Relaxed surfaces of BaLaAlO4 (P212121)

Miller indices refer to the conventional cell with roughly a = 5.9 Å, b = 7.3 Å, c = 9.9 Å. A slab's termination, or an adsorbate's site, needn't be the most stable one. Unless it was free, the lattice is the bulk crystal's, which may come from another functional.

A (011) slab (8 Al, 8 Ba, 8 La and 32 O atoms), relaxed in r2SCAN with the first 28 atoms held:
56
Lattice="5.8312 0 0 0 12.2552 0 0 0 27.4904" pbc="T T F"
O 5.145 4.999 11.112
O 3.602 11.13 11.118
O 4.32 7.908 11.344
Al 2.814 7.033 11.631
O 1.508 8.222 11.578
La 3.007 3.851 11.988
La 5.739 9.955 11.956
O 2.947 1.32 12.335
Ba 0.074 1.371 12.31
Al 3.017 11.829 12.614
O 2.884 6.253 13.218
Ba 5.758 6.213 13.259
O 1.511 11.298 13.366
O 4.323 11.429 13.735
O 1.407 3.702 13.756
O 4.426 3.833 14.125
Ba 2.842 8.918 14.232
O 5.8 8.878 14.273
Al 0.101 3.301 14.877
Ba 2.989 1.504 15.181
O 0.031 1.555 15.155
La 2.824 5.176 15.534
La 0.092 11.279 15.502
O 4.424 6.909 15.912
Al 5.73 8.098 15.859
O 1.405 7.223 16.146
O 0.686 4.001 16.373
O 2.229 10.132 16.378
O 1.692 11.582 8.209
Ba 2.623 4.366 8.378
O 0.031 5.001 8.496
O 4.484 11.767 8.512
Ba 3.126 9.645 9.008
Al 0.205 11.206 9.021
O 0.06 9.383 9.261
La 2.887 0.7 9.64
O 4.17 2.858 9.814
Al 5.624 3.856 9.849
La 0.117 7.024 9.835
O 1.305 3.007 10.201
O 2.333 5.954 10.322
O 0.665 11.815 10.656
O 3.581 3.316 16.835
O 5.249 9.177 17.168
O 4.22 12.124 17.289
Al 2.709 11.275 17.641
O 1.254 0.017 17.676
La 3.033 8.107 17.655
La 5.803 2.175 17.85
O 2.975 5.748 18.229
Al 3.121 3.924 18.469
Ba 0.211 5.486 18.483
O 1.568 3.364 18.979
O 2.947 10.129 18.994
Ba 5.539 10.764 19.113
O 4.608 3.549 19.282

A (011) slab with F added as an adsorbate (8 Al, 8 Ba, 1 F, 8 La and 32 O atoms, net moment 1 μB), relaxed in r2SCAN with the first 40 atoms held:
57
Lattice="5.8312 0 0 0 12.2552 0 0 0 27.4904" pbc="T T F"
O 1.692 11.582 6.959
Ba 2.623 4.366 7.128
O 0.031 5.001 7.246
O 4.484 11.767 7.262
Ba 3.126 9.645 7.758
Al 0.205 11.206 7.771
O 0.06 9.383 8.011
La 2.887 0.7 8.39
O 4.17 2.858 8.564
Al 5.624 3.856 8.599
La 0.117 7.024 8.585
O 1.305 3.007 8.951
O 2.333 5.954 9.072
O 0.665 11.815 9.406
O 5.145 4.999 9.862
O 3.602 11.13 9.868
O 4.32 7.908 10.094
O 1.508 8.222 10.328
Al 2.814 7.033 10.381
La 3.007 3.851 10.738
La 5.739 9.955 10.706
O 2.947 1.32 11.085
Ba 0.074 1.371 11.06
Al 3.017 11.829 11.364
Ba 5.758 6.213 12.009
O 2.884 6.253 11.968
O 1.511 11.298 12.116
O 1.407 3.702 12.506
O 4.323 11.429 12.485
O 4.426 3.833 12.875
Ba 2.842 8.918 12.982
O 5.8 8.878 13.023
Al 0.101 3.301 13.627
Ba 2.989 1.504 13.931
O 0.031 1.555 13.905
La 2.824 5.176 14.284
La 0.092 11.279 14.252
Al 5.73 8.098 14.609
O 4.424 6.909 14.662
O 1.405 7.223 14.896
O 0.689 4.025 15.096
O 2.239 10.124 15.104
O 5.164 9.307 15.737
O 3.626 3.256 15.764
O 4.266 12.232 15.899
Al 2.824 11.31 16.321
O 1.359 0.067 16.361
La 0.011 2.033 16.53
La 2.916 8.168 16.5
O 2.897 5.683 16.924
Ba 0.069 5.603 17.083
Al 2.887 3.944 17.257
O 3.087 10.233 17.7
O 1.373 3.363 17.783
F 0.868 8.008 17.932
Ba 5.768 10.454 17.854
O 4.397 3.386 17.972

A (011) slab with F added as an adsorbate (8 Al, 8 Ba, 1 F, 8 La and 32 O atoms, net moment 1 μB), relaxed in r2SCAN with the first 40 atoms held:
57
Lattice="5.8312 0 0 0 12.2552 0 0 0 27.4904" pbc="T T F"
O 1.692 11.582 6.959
Ba 2.623 4.366 7.128
O 0.031 5.001 7.246
O 4.484 11.767 7.262
Ba 3.126 9.645 7.758
Al 0.205 11.206 7.771
O 0.06 9.383 8.011
La 2.887 0.7 8.39
O 4.17 2.858 8.564
Al 5.624 3.856 8.599
La 0.117 7.024 8.585
O 1.305 3.007 8.951
O 2.333 5.954 9.072
O 0.665 11.815 9.406
O 5.145 4.999 9.862
O 3.602 11.13 9.868
O 4.32 7.908 10.094
O 1.508 8.222 10.328
Al 2.814 7.033 10.381
La 3.007 3.851 10.738
La 5.739 9.955 10.706
O 2.947 1.32 11.085
Ba 0.074 1.371 11.06
Al 3.017 11.829 11.364
Ba 5.758 6.213 12.009
O 2.884 6.253 11.968
O 1.511 11.298 12.116
O 1.407 3.702 12.506
O 4.323 11.429 12.485
O 4.426 3.833 12.875
Ba 2.842 8.918 12.982
O 5.8 8.878 13.023
Al 0.101 3.301 13.627
Ba 2.989 1.504 13.931
O 0.031 1.555 13.905
La 2.824 5.176 14.284
La 0.092 11.279 14.252
Al 5.73 8.098 14.609
O 4.424 6.909 14.662
O 1.405 7.223 14.896
O 2.242 10.148 15.048
O 0.679 4.018 15.1
O 5.159 9.337 15.702
O 3.607 3.272 15.765
O 4.212 12.208 15.995
O 1.282 0.056 16.349
Al 2.73 11.294 16.32
La 5.803 2.021 16.533
La 3.086 8.138 16.487
O 2.801 5.676 16.93
Ba 0.018 5.569 17.11
Al 2.839 3.933 17.257
O 2.901 10.179 17.688
O 1.35 3.31 17.799
Ba 5.571 10.478 17.886
O 4.363 3.404 17.969
F 5.04 7.9 18.079

A (011) slab with F added as an adsorbate (8 Al, 8 Ba, 1 F, 8 La and 32 O atoms, net moment 1 μB), relaxed in r2SCAN with the first 40 atoms held:
57
Lattice="5.8312 0 0 0 12.2552 0 0 0 27.4904" pbc="T T F"
O 1.692 11.582 6.959
Ba 2.623 4.366 7.128
O 0.031 5.001 7.246
O 4.484 11.767 7.262
Ba 3.126 9.645 7.758
Al 0.205 11.206 7.771
O 0.06 9.383 8.011
La 2.887 0.7 8.39
O 4.17 2.858 8.564
Al 5.624 3.856 8.599
La 0.117 7.024 8.585
O 1.305 3.007 8.951
O 2.333 5.954 9.072
O 0.665 11.815 9.406
O 5.145 4.999 9.862
O 3.602 11.13 9.868
O 4.32 7.908 10.094
O 1.508 8.222 10.328
Al 2.814 7.033 10.381
La 3.007 3.851 10.738
La 5.739 9.955 10.706
O 2.947 1.32 11.085
Ba 0.074 1.371 11.06
Al 3.017 11.829 11.364
Ba 5.758 6.213 12.009
O 2.884 6.253 11.968
O 1.511 11.298 12.116
O 1.407 3.702 12.506
O 4.323 11.429 12.485
O 4.426 3.833 12.875
Ba 2.842 8.918 12.982
O 5.8 8.878 13.023
Al 0.101 3.301 13.627
Ba 2.989 1.504 13.931
O 0.031 1.555 13.905
La 2.824 5.176 14.284
La 0.092 11.279 14.252
Al 5.73 8.098 14.609
O 4.424 6.909 14.662
O 1.405 7.223 14.896
O 0.699 4.113 15.048
O 2.279 10.09 15.048
O 3.658 3.389 15.821
O 5.259 9.153 15.929
O 4.244 12.13 15.888
O 1.34 0.068 16.229
Al 2.756 11.282 16.295
La 3.008 8.187 16.409
La 5.773 1.993 16.743
Ba 0.031 5.579 16.946
O 2.824 5.821 17.002
Al 2.867 4.062 17.299
O 2.908 10.17 17.678
O 1.346 3.472 17.756
O 4.396 3.616 18.026
Ba 5.621 10.751 17.979
F 5.402 0.763 18.68

A (011) slab (8 Al, 8 Ba, 8 La and 32 O atoms), relaxed in r2SCAN with the first 40 atoms held:
56
Lattice="5.8312 0 0 0 12.2552 0 0 0 27.4904" pbc="T T F"
O 1.692 11.582 6.959
Ba 2.623 4.366 7.128
O 0.031 5.001 7.246
O 4.484 11.767 7.262
Ba 3.126 9.645 7.758
Al 0.205 11.206 7.771
O 0.06 9.383 8.011
La 2.887 0.7 8.39
O 4.17 2.858 8.564
Al 5.624 3.856 8.599
La 0.117 7.024 8.585
O 1.305 3.007 8.951
O 2.333 5.954 9.072
O 0.665 11.815 9.406
O 5.145 4.999 9.862
O 3.602 11.13 9.868
O 4.32 7.908 10.094
O 1.508 8.222 10.328
Al 2.814 7.033 10.381
La 3.007 3.851 10.738
La 5.739 9.955 10.706
O 2.947 1.32 11.085
Ba 0.074 1.371 11.06
Al 3.017 11.829 11.364
Ba 5.758 6.213 12.009
O 2.884 6.253 11.968
O 1.511 11.298 12.116
O 1.407 3.702 12.506
O 4.323 11.429 12.485
O 4.426 3.833 12.875
Ba 2.842 8.918 12.982
O 5.8 8.878 13.023
Al 0.101 3.301 13.627
Ba 2.989 1.504 13.931
O 0.031 1.555 13.905
La 2.824 5.176 14.284
La 0.092 11.279 14.252
Al 5.73 8.098 14.609
O 4.424 6.909 14.662
O 1.405 7.223 14.896
O 2.259 10.128 15.046
O 0.584 4.103 15.098
O 3.512 3.303 15.585
O 5.266 9.172 15.931
O 4.213 12.12 16.03
Al 2.701 11.258 16.344
O 1.247 0.003 16.388
La 3.026 8.097 16.391
La 5.786 2.19 16.582
O 2.964 5.748 16.983
Al 3.092 3.926 17.217
Ba 0.181 5.511 17.219
O 1.535 3.37 17.718
O 2.919 10.12 17.704
Ba 5.524 10.775 17.852
O 4.586 3.545 18.013
